Relaxed crystal structures

Sr2Bi2O7 (Imma), relaxed in HSE06:
{"group": "Imma", "cell": {"a": 7.771, "b": 10.781, "c": 7.873}, "sites": [["Sr", "4a", 0, 0, 0], ["Sr", "4d", 0.25, 0.25, 0.75], ["Bi", "4b", 0, 0, 0.5], ["Bi", "4c", 0.25, 0.25, 0.25], ["O", "4e", 0, 0.25, 0.1502], ["O", "8h", 0, 0.4059, 0.724], ["O", "16j", 0.21, 0.3813, 0.4382]]}
